Relaxed structures: In0.5Al0.3125Ga0.1875As/In0.3125Ga0.6875As0.3125Sb0.6875 on InP(001)

Each layer is strained to the substrate's lattice, and an alloy is one quasirandom cell.

A superlattice of the two layers (Al9As30Ga22In17Sb18), relaxed in r2SCAN:
96
Lattice="8.3226 0 0 0 8.3226 0 0 0 36.4654" pbc="T T T"
Al 0.007 4.193 0.71
Al 4.157 4.198 0.724
In 0.038 8.305 0.784
Al 4.132 8.275 0.765
As 2.081 4.172 2.117
As 6.244 4.241 2.059
As 6.134 8.234 2.183
As 2.199 8.309 2.284
Al 2.115 2.119 3.571
In 6.2 2.111 3.617
Ga 2.11 6.196 3.581
Ga 6.208 6.203 3.562
As 8.318 6.232 4.878
As 0.119 2.079 4.982
As 4.162 6.126 4.989
As 4.031 2.192 5.105
In 0.039 4.193 6.517
Al 4.13 4.194 6.518
In 0.045 8.28 6.511
In 4.125 8.283 6.513
As 6.137 4.163 7.916
As 6.248 0.005 8.032
As 2.195 4.269 8.034
As 2.084 8.214 8.152
In 2.118 2.116 9.558
In 6.204 2.124 9.555
Ga 2.119 6.202 9.554
In 6.211 6.206 9.551
As 0.111 6.117 10.97
As 0 2.204 11.086
As 4.055 6.237 11.08
As 4.162 2.076 11.201
Al 0.046 4.198 12.504
Al 4.128 4.193 12.482
In 0.039 8.286 12.452
Al 4.127 8.283 12.491
As 6.23 4.28 13.785
As 2.108 4.154 13.928
As 6.154 8.207 13.869
As 2.174 0.008 13.985
Al 2.119 2.085 15.345
In 6.199 2.104 15.275
Ga 2.111 6.237 15.307
Ga 6.208 6.219 15.306
As 0.006 6.187 16.622
As 0.077 2.138 16.706
As 4.15 6.248 16.741
As 4.083 2.047 16.836
Ga 0.035 4.187 18.049
Ga 4.133 4.173 18.101
Ga 4.177 8.279 18.228
In 8.294 8.296 18.209
Sb 6.255 4.222 19.583
Sb 2.072 4.175 19.695
As 6.144 8.223 19.707
Sb 2.159 0.017 19.922
In 6.223 2.011 21.24
Ga 6.205 6.274 21.201
Ga 2.089 2.189 21.404
Ga 2.092 6.168 21.356
Sb 8.274 6.159 22.818
Sb 4.189 6.15 22.884
Sb 0.028 2.188 22.999
Sb 4.126 2.201 23.022
Ga 8.239 4.247 24.626
In 0.045 8.264 24.564
In 4.1 8.292 24.608
Ga 4.257 4.224 24.663
As 6.253 4.298 26.102
Sb 2.081 4.204 26.187
Sb 6.255 8.217 26.291
Sb 2.048 8.304 26.431
In 6.312 2.239 27.711
Ga 2.008 2.151 27.848
Ga 6.237 6.111 27.812
Ga 2.092 6.184 27.916
As 8.308 6.111 29.218
As 0.051 2.198 29.309
As 4.18 6.201 29.285
Sb 4.118 2.085 29.389
Ga 0.037 4.187 30.738
In 8.261 8.285 30.73
Ga 4.137 4.277 30.794
Ga 4.226 8.175 30.82
Sb 6.252 4.243 32.277
As 6.169 8.189 32.32
Sb 2.084 4.195 32.385
Sb 2.148 8.3 32.424
In 6.193 1.979 33.859
Ga 6.222 6.298 33.885
Ga 2.13 2.1 33.966
Ga 2.082 6.236 33.993
Sb 0.057 2.141 35.54
Sb 4.171 6.249 35.542
Sb 8.294 6.197 35.482
Sb 4.107 2.062 35.668
